Relaxed structures from a DFT study of an N vacancy near the interface of pseudomorphic Al0.25Ga0.75N on GaN(0001)

They can include metastable forms and reference structures, such as a clean host or a free molecule. Learned potentials proposed many of the starting structures, and made any amorphous part.

A periodic cell (Al40Ga280N319, charge +3), relaxed in HSE06:
639
Lattice="12.7344 11.0283 0 -12.7344 11.0283 0 0 0 25.7721" pbc="T T T"
N -0.001 1.841 0.723
N -4.778 4.594 0.717
N -1.59 4.594 0.723
N 1.588 4.594 0.723
N 4.775 4.594 0.717
N -6.369 7.352 0.67
N -3.184 7.354 0.717
N -0.001 7.351 0.675
N 3.182 7.354 0.717
N 6.366 7.352 0.67
N -11.142 10.109 0.717
N -7.962 10.108 0.715
N -4.775 10.108 0.714
N -1.595 10.109 0.714
N 1.592 10.109 0.714
N 4.772 10.108 0.714
N 7.96 10.108 0.715
N 11.14 10.109 0.717
N -9.553 12.867 0.675
N -6.368 12.868 0.714
N -3.185 12.866 0.667
N -0.001 12.869 0.711
N 3.182 12.866 0.667
N 6.366 12.868 0.714
N 9.55 12.867 0.675
N -4.778 15.622 0.713
N -1.591 15.622 0.711
N 1.589 15.622 0.711
N 4.776 15.622 0.713
N -3.185 18.383 0.713
N -0.001 18.38 0.669
N 3.182 18.383 0.713
Ga -3.186 3.671 1.341
Ga 3.183 3.671 1.341
Ga -4.783 6.437 1.336
Ga -1.589 6.437 1.341
Ga 1.586 6.437 1.341
Ga 4.78 6.437 1.336
Ga -9.551 9.189 1.348
Ga -6.368 9.185 1.335
Ga -3.185 9.192 1.348
Ga -0.001 9.187 1.335
Ga 3.182 9.192 1.348
Ga 6.366 9.185 1.335
Ga 9.549 9.189 1.348
Ga -11.139 11.949 1.341
Ga -7.963 11.949 1.336
Ga 7.961 11.949 1.336
Ga 11.136 11.949 1.341
Ga -4.771 11.95 1.335
Ga -1.597 11.952 1.334
Ga 1.595 11.952 1.334
Ga 4.768 11.95 1.335
Ga -6.367 14.704 1.348
Ga -3.184 14.699 1.333
Ga -0.001 14.705 1.346
Ga 3.182 14.699 1.333
Ga 6.364 14.704 1.348
Ga -4.781 17.464 1.335
Ga -1.588 17.463 1.334
Ga 1.586 17.463 1.334
Ga 4.778 17.464 1.335
Ga -0.001 20.211 1.336
Ga -0.001 3.676 1.357
N -3.184 3.675 3.303
N -0.001 3.676 3.317
N 3.182 3.675 3.303
N -4.779 6.435 3.295
N -1.592 6.433 3.303
N 1.589 6.433 3.303
N 4.777 6.435 3.295
N -9.551 9.19 3.302
N -6.368 9.188 3.294
N -3.185 9.192 3.302
N -0.001 9.19 3.294
N 3.182 9.191 3.302
N 6.366 9.188 3.294
N 9.549 9.19 3.302
N -11.143 11.948 3.303
N -7.961 11.948 3.295
N -4.774 11.949 3.293
N -1.595 11.949 3.292
N 1.592 11.949 3.292
N 4.772 11.949 3.293
N 7.959 11.948 3.295
N 11.141 11.948 3.303
N -6.367 14.704 3.302
N -3.184 14.702 3.292
N -0.001 14.704 3.299
N 3.182 14.702 3.292
N 6.365 14.704 3.302
N -4.778 17.462 3.293
N -1.591 17.462 3.292
N 1.589 17.462 3.292
N 4.776 17.462 3.293
N -0.001 20.215 3.295
Ga -0.001 1.836 3.932
Ga -4.78 4.598 3.924
Ga -1.595 4.596 3.932
Ga 1.592 4.596 3.932
Ga 4.778 4.598 3.924
Ga -6.371 7.353 3.928
Ga -3.189 7.355 3.924
Ga -0.001 7.357 3.927
Ga 3.186 7.355 3.924
Ga 6.368 7.353 3.928
Ga -11.144 10.105 3.924
Ga -7.959 10.109 3.925
Ga -4.778 10.111 3.925
Ga -1.593 10.113 3.925
Ga 1.59 10.113 3.925
Ga 4.775 10.111 3.925
Ga 7.956 10.108 3.925
Ga 11.142 10.105 3.924
Ga -9.548 12.864 3.927
Ga -6.366 12.865 3.925
Ga -3.184 12.867 3.927
Ga -0.001 12.867 3.924
Ga 3.182 12.867 3.927
Ga 6.364 12.865 3.925
Ga 9.546 12.864 3.927
Ga -4.773 15.624 3.924
Ga -1.593 15.623 3.924
Ga 1.591 15.623 3.924
Ga 4.771 15.624 3.924
Ga -3.184 18.377 3.925
Ga -0.001 18.377 3.928
Ga 3.182 18.377 3.925
N -0.001 1.838 5.909
N -4.781 4.597 5.887
N -1.593 4.595 5.908
N 1.59 4.595 5.908
N 4.778 4.597 5.886
N -6.37 7.353 5.888
N -3.189 7.355 5.887
N -0.001 7.357 5.889
N 3.186 7.355 5.887
N 6.367 7.353 5.888
N -11.144 10.104 5.887
N -7.96 10.108 5.887
N -4.778 10.111 5.886
N -1.593 10.111 5.886
N 1.591 10.111 5.886
N 4.776 10.111 5.886
N 7.957 10.108 5.886
N 11.141 10.104 5.887
N -9.548 12.864 5.889
N -6.367 12.866 5.886
N -3.184 12.867 5.886
N -0.001 12.867 5.884
N 3.182 12.867 5.886
N 6.365 12.866 5.886
N 9.546 12.864 5.889
N -4.774 15.623 5.885
N -1.593 15.623 5.884
N 1.59 15.623 5.884
N 4.772 15.623 5.885
N -3.184 18.378 5.885
N -0.001 18.379 5.887
N 3.182 18.378 5.885
Ga -3.199 3.672 6.503
Ga -0.001 3.676 6.517
Ga 3.196 3.672 6.503
Ga -4.78 6.436 6.513
Ga -1.597 6.448 6.503
Ga 1.594 6.448 6.503
Ga 4.778 6.436 6.513
Ga -9.549 9.185 6.513
Ga -6.367 9.19 6.514
Ga -3.186 9.197 6.513
Ga -0.001 9.2 6.513
Ga 3.184 9.197 6.513
Ga 6.365 9.19 6.514
Ga 9.546 9.185 6.513
Ga -11.133 11.937 6.503
Ga -7.953 11.943 6.513
Ga -4.774 11.949 6.514
Ga 4.772 11.949 6.514
Ga 7.95 11.943 6.513
Ga 11.131 11.937 6.503
Ga -1.592 11.951 6.514
Ga 1.59 11.951 6.514
Ga -6.362 14.704 6.513
Ga -3.182 14.705 6.514
Ga -0.001 14.705 6.514
Ga 3.18 14.705 6.514
Ga 6.359 14.704 6.513
Ga -4.775 17.46 6.514
Ga -1.593 17.458 6.514
Ga 1.591 17.458 6.514
Ga 4.773 17.46 6.514
Ga -0.001 20.213 6.513
N -3.202 3.671 8.474
N 3.2 3.671 8.474
N -4.778 6.434 8.478
N 4.775 6.434 8.478
N -1.597 6.452 8.474
N 1.595 6.452 8.474
N -9.548 9.185 8.479
N -6.367 9.19 8.476
N -3.186 9.197 8.479
N -0.001 9.195 8.477
N 3.183 9.197 8.478
N 6.365 9.191 8.476
N 9.545 9.185 8.479
N -11.13 11.934 8.474
N -7.956 11.945 8.477
N -4.775 11.949 8.475
N -1.592 11.949 8.475
N 1.59 11.949 8.475
N 4.773 11.949 8.475
N 7.954 11.945 8.477
N 11.128 11.934 8.474
N -6.363 14.703 8.478
N -3.182 14.704 8.474
N -0.001 14.705 8.476
N 3.18 14.704 8.474
N 6.36 14.703 8.479
N -4.777 17.46 8.475
N -1.593 17.46 8.475
N 1.591 17.46 8.475
N 4.775 17.46 8.475
N -0.001 20.216 8.478
N -0.001 3.676 8.55
Ga -0.001 1.777 9.041
Ga -1.646 4.626 9.041
Ga 1.644 4.626 9.041
Ga -4.796 4.6 9.102
Ga 4.794 4.6 9.102
Ga -6.374 7.354 9.103
Ga -3.199 7.367 9.102
Ga -0.001 7.368 9.097
Ga 3.196 7.367 9.102
Ga 6.372 7.354 9.102
Ga -11.139 10.089 9.102
Ga -7.956 10.106 9.105
Ga -4.78 10.116 9.104
Ga -1.593 10.118 9.105
Ga 1.59 10.118 9.105
Ga 4.778 10.116 9.104
Ga 7.953 10.106 9.104
Ga 11.137 10.089 9.102
Ga -9.54 12.859 9.097
Ga -6.362 12.864 9.104
Ga -3.182 12.868 9.104
Ga -0.001 12.868 9.107
Ga 3.18 12.868 9.104
Ga 6.36 12.864 9.104
Ga 9.537 12.859 9.097
Ga -4.768 15.623 9.104
Ga -1.592 15.622 9.106
Ga 1.59 15.622 9.106
Ga 4.765 15.623 9.104
Ga -3.185 18.372 9.105
Ga -0.001 18.372 9.103
Ga 3.183 18.372 9.105
N -0.001 1.811 11.069
N -4.778 4.598 11.07
N -1.616 4.609 11.069
N 1.614 4.609 11.069
N 4.776 4.598 11.07
N -6.37 7.353 11.064
N -3.188 7.352 11.07
N -0.001 7.352 11.067
N 3.185 7.353 11.07
N 6.368 7.353 11.064
N -11.146 10.107 11.071
N -7.958 10.111 11.069
N -4.781 10.113 11.067
N -1.59 10.112 11.068
N 1.588 10.112 11.068
N 4.779 10.113 11.067
N 7.955 10.111 11.069
N 11.143 10.107 11.07
N -9.552 12.866 11.068
N -6.369 12.863 11.068
N -3.185 12.867 11.062
N -0.001 12.864 11.068
N 3.182 12.867 11.062
N 6.367 12.863 11.068
N 9.55 12.866 11.067
N -4.771 15.625 11.066
N -1.594 15.624 11.067
N 1.592 15.625 11.067
N 4.769 15.625 11.066
N -3.185 18.374 11.067
N -0.001 18.379 11.064
N 3.182 18.374 11.067
Ga -0.001 3.676 11.172
Ga -3.209 3.666 11.682
Ga 3.207 3.666 11.682
Ga -4.787 6.44 11.697
Ga 4.784 6.44 11.697
Ga -1.596 6.46 11.682
Ga 1.593 6.46 11.682
Ga -9.543 9.179 11.683
Ga -6.366 9.189 11.702
Ga -3.187 9.205 11.683
Ga -0.001 9.204 11.703
Ga 3.185 9.205 11.683
Ga 6.364 9.189 11.702
Ga 9.541 9.179 11.683
Ga -11.123 11.931 11.682
Ga -7.95 11.942 11.703
Ga 7.947 11.942 11.703
Ga 11.12 11.931 11.682
Ga -4.77 11.951 11.701
Ga -1.594 11.955 11.703
Ga 1.591 11.955 11.703
Ga 4.768 11.951 11.701
Ga -6.355 14.701 11.683
Ga -3.18 14.702 11.702
Ga -0.001 14.705 11.692
Ga 3.177 14.702 11.702
Ga 6.352 14.701 11.683
Ga -4.776 17.459 11.701
Ga -1.591 17.457 11.703
Ga 1.589 17.457 11.703
Ga 4.774 17.459 11.701
Ga -0.001 20.204 11.697
N -9.535 9.18 13.636
N -3.184 9.209 13.636
N 3.181 9.209 13.636
N 9.533 9.18 13.637
N -6.353 14.696 13.636
N -0.001 14.706 13.642
N 6.351 14.696 13.636
N -3.192 3.634 13.658
N 3.19 3.635 13.658
N -4.805 6.451 13.668
N -1.561 6.461 13.658
N 1.558 6.461 13.658
N 4.803 6.451 13.668
N -6.365 9.157 13.666
N -0.001 9.151 13.668
N 6.362 9.157 13.666
N -11.104 11.961 13.658
N -7.994 11.967 13.668
N -4.746 11.968 13.665
N -1.621 11.966 13.666
N 1.619 11.966 13.666
N 4.744 11.968 13.665
N 7.992 11.967 13.668
N 11.101 11.961 13.658
N -3.18 14.669 13.665
N 3.178 14.669 13.665
N -4.81 17.474 13.666
N -1.565 17.479 13.666
N 1.562 17.479 13.666
N 4.808 17.474 13.665
N -0.001 20.184 13.668
Ga -4.854 4.604 14.292
Ga 4.851 4.605 14.292
Al -6.379 7.358 14.273
Ga -3.23 7.415 14.292
Al -0.001 7.374 14.291
Ga 3.228 7.415 14.292
Al 6.376 7.358 14.273
Ga -11.113 10.037 14.292
Ga 11.11 10.037 14.292
Ga -7.952 10.106 14.288
Ga -4.781 10.122 14.287
Ga -1.591 10.123 14.288
Ga 1.588 10.123 14.288
Ga 4.778 10.122 14.287
Ga 7.95 10.106 14.288
Al -9.534 12.856 14.291
Ga -6.36 12.863 14.289
Al -3.181 12.868 14.271
Ga -0.001 12.874 14.286
Al 3.179 12.868 14.271
Ga 6.358 12.863 14.288
Al 9.532 12.856 14.291
Ga -4.76 15.62 14.287
Ga -1.588 15.62 14.286
Ga 1.586 15.62 14.286
Ga 4.758 15.62 14.287
Ga -3.189 18.365 14.287
Al -0.001 18.365 14.273
Ga 3.187 18.365 14.287
Ga -0.001 1.438 14.415
Ga -1.939 4.795 14.415
Ga 1.937 4.795 14.415
N -0.001 1.869 16.236
N -4.804 4.576 16.239
N -1.566 4.579 16.237
N 1.564 4.579 16.237
N 4.801 4.576 16.239
N -6.366 7.351 16.165
N -3.182 7.386 16.239
N -0.001 7.353 16.173
N 3.18 7.386 16.239
N 6.364 7.351 16.165
N -11.113 10.095 16.239
N -7.99 10.091 16.24
N -4.746 10.092 16.24
N -1.624 10.092 16.241
N 1.621 10.092 16.241
N 4.744 10.092 16.24
N 7.988 10.091 16.241
N 11.111 10.095 16.239
N -9.551 12.866 16.172
N -6.369 12.902 16.241
N -3.185 12.867 16.165
N -0.001 12.902 16.24
N 3.183 12.867 16.165
N 6.366 12.902 16.241
N 9.549 12.866 16.172
N -4.807 15.606 16.239
N -1.563 15.607 16.24
N 1.56 15.607 16.24
N 4.805 15.606 16.239
N -3.185 18.416 16.239
N -0.001 18.383 16.165
N 3.183 18.416 16.239
Al -0.001 3.676 16.842
Al -0.001 14.705 16.845
Ga -3.219 3.644 16.889
Ga 3.216 3.644 16.889
Ga -4.792 6.442 16.86
Ga 4.789 6.442 16.86
Ga -1.582 6.479 16.889
Ga 1.58 6.479 16.889
Al -9.544 9.182 16.852
Ga -6.366 9.181 16.854
Al -3.186 9.201 16.852
Ga -0.001 9.203 16.859
Al 3.183 9.202 16.852
Ga 6.363 9.181 16.854
Al 9.542 9.182 16.852
Ga -11.099 11.933 16.889
Ga -7.95 11.942 16.859
Ga 7.948 11.942 16.859
Ga 11.097 11.933 16.889
Ga -4.764 11.953 16.853
Ga -1.6 11.958 16.851
Ga 1.597 11.958 16.851
Ga 4.761 11.953 16.853
Al -6.357 14.701 16.852
Ga -3.181 14.696 16.851
Ga 3.179 14.696 16.851
Al 6.355 14.701 16.852
Ga -4.782 17.464 16.853
Ga -1.586 17.462 16.852
Ga 1.584 17.462 16.851
Ga 4.78 17.464 16.853
Ga -0.001 20.199 16.86
N -0.001 3.676 18.715
N -9.553 9.193 18.736
N -3.184 9.188 18.736
N 3.182 9.188 18.736
N 9.551 9.193 18.736
N -6.371 14.705 18.736
N -0.001 14.705 18.734
N 6.369 14.705 18.736
N -3.183 3.638 18.815
N 3.181 3.638 18.815
N -4.807 6.451 18.805
N -1.559 6.45 18.815
N 1.557 6.45 18.815
N 4.805 6.451 18.805
N -6.368 9.153 18.803
N -0.001 9.151 18.806
N 6.366 9.153 18.803
N -11.112 11.968 18.815
N -7.994 11.967 18.806
N -4.745 11.966 18.803
N -1.626 11.965 18.803
N 1.623 11.965 18.803
N 4.743 11.966 18.803
N 7.992 11.967 18.806
N 11.11 11.968 18.815
N -3.186 14.667 18.802
N 3.183 14.667 18.802
N -4.81 17.481 18.803
N -1.561 17.482 18.802
N 1.558 17.482 18.802
N 4.807 17.481 18.803
N -0.001 20.184 18.805
Ga -0.001 1.847 19.429
Ga -4.792 4.595 19.427
Ga -1.585 4.59 19.429
Ga 1.583 4.59 19.429
Ga 4.789 4.595 19.427
Al -6.371 7.353 19.415
Ga -3.192 7.365 19.427
Al -0.001 7.36 19.43
Ga 3.189 7.366 19.428
Al 6.369 7.353 19.416
Ga -11.136 10.096 19.427
Ga -7.966 10.103 19.42
Ga -4.771 10.107 19.417
Ga -1.601 10.109 19.419
Ga 1.598 10.109 19.419
Ga 4.768 10.107 19.417
Ga 7.963 10.103 19.42
Ga 11.134 10.096 19.427
Al -9.545 12.862 19.43
Ga -6.365 12.874 19.419
Al -3.184 12.867 19.413
Ga -0.001 12.876 19.414
Al 3.182 12.867 19.413
Ga 6.363 12.874 19.419
Al 9.543 12.863 19.43
Ga -4.78 15.62 19.416
Ga -1.585 15.619 19.413
Ga 1.583 15.619 19.413
Ga 4.778 15.62 19.416
Ga -3.184 18.386 19.416
Al -0.001 18.377 19.414
Ga 3.182 18.386 19.416
N -6.367 7.352 21.299
N -0.001 7.351 21.307
N 6.365 7.352 21.299
N -9.553 12.867 21.307
N -3.185 12.866 21.297
N 3.183 12.866 21.297
N 9.55 12.867 21.307
N -0.001 18.382 21.298
N -0.001 1.878 21.371
N -4.807 4.577 21.373
N -1.558 4.575 21.371
N 1.556 4.575 21.371
N 4.805 4.577 21.373
N -3.184 7.388 21.373
N 3.182 7.388 21.373
N -11.112 10.092 21.373
N -7.993 10.091 21.369
N -4.744 10.09 21.368
N -1.625 10.09 21.369
N 1.623 10.09 21.369
N 4.742 10.09 21.368
N 7.99 10.091 21.369
N 11.11 10.092 21.373
N -6.369 12.904 21.369
N -0.001 12.903 21.366
N 6.367 12.904 21.369
N -4.81 15.605 21.367
N -1.561 15.605 21.366
N 1.559 15.605 21.366
N 4.808 15.605 21.367
N -3.185 18.419 21.367
N 3.183 18.419 21.367
Ga -3.186 3.667 21.986
Al -0.001 3.676 21.99
Ga 3.183 3.667 21.986
Ga -4.786 6.439 21.983
Ga -1.586 6.438 21.986
Ga 1.583 6.438 21.986
Ga 4.784 6.439 21.983
Al -9.551 9.189 21.98
Ga -6.368 9.181 21.978
Al -3.185 9.192 21.981
Ga -0.001 9.185 21.982
Al 3.182 9.192 21.98
Ga 6.365 9.181 21.978
Al 9.548 9.189 21.98
Ga -11.136 11.951 21.986
Ga -7.965 11.95 21.983
Ga -4.767 11.952 21.977
Ga -1.6 11.954 21.976
Ga 1.598 11.953 21.976
Ga 4.765 11.952 21.977
Ga 7.962 11.95 21.983
Ga 11.133 11.951 21.986
Al -6.366 14.704 21.98
Ga -3.184 14.696 21.975
Al -0.001 14.705 21.975
Ga 3.182 14.696 21.975
Al 6.364 14.704 21.98
Ga -4.784 17.466 21.977
Ga -1.585 17.465 21.976
Ga 1.583 17.465 21.976
Ga 4.781 17.466 21.977
Ga -0.001 20.207 21.983
N -3.183 3.637 23.936
N 3.181 3.637 23.935
N -0.001 3.676 23.876
N -4.81 6.453 23.933
N -1.559 6.452 23.935
N 1.556 6.452 23.935
N 4.808 6.453 23.933
N -0.001 9.15 23.933
N -9.552 9.191 23.869
N -6.368 9.151 23.93
N -3.185 9.19 23.869
N 3.182 9.19 23.869
N 6.366 9.151 23.93
N 9.55 9.191 23.869
N -11.111 11.968 23.935
N -7.995 11.967 23.933
N -4.743 11.967 23.929
N -1.627 11.967 23.928
N 1.625 11.967 23.928
N 4.74 11.967 23.929
N 7.993 11.968 23.933
N 11.108 11.968 23.935
N -6.369 14.705 23.869
N -3.185 14.665 23.928
N -0.001 14.705 23.865
N 3.183 14.665 23.928
N 6.367 14.705 23.869
N -4.811 17.482 23.929
N -1.559 17.482 23.928
N 1.556 17.482 23.928
N 4.809 17.482 23.929
N -0.001 20.18 23.933
Ga -0.001 1.843 24.543
Ga -4.782 4.593 24.538
Ga -1.589 4.593 24.543
Ga 1.586 4.593 24.543
Ga 4.78 4.593 24.538
Al -6.37 7.353 24.544
Ga -3.185 7.358 24.538
Al -0.001 7.353 24.548
Ga 3.183 7.358 24.538
Al 6.367 7.353 24.544
Ga -11.139 10.106 24.538
Ga -7.964 10.106 24.536
Ga -4.772 10.107 24.535
Ga -1.598 10.108 24.535
Ga 1.595 10.108 24.535
Ga 4.77 10.107 24.534
Ga 7.962 10.106 24.536
Ga 11.137 10.106 24.538
Al -9.552 12.866 24.548
Ga -6.367 12.871 24.535
Al -3.184 12.867 24.541
Ga -0.001 12.872 24.532
Al 3.182 12.867 24.541
Ga 6.365 12.872 24.535
Al 9.549 12.866 24.548
Ga -4.78 15.621 24.533
Ga -1.588 15.621 24.532
Ga 1.586 15.621 24.532
Ga 4.778 15.621 24.533
Ga -3.184 18.385 24.534
Al -0.001 18.379 24.543
Ga 3.182 18.385 24.534
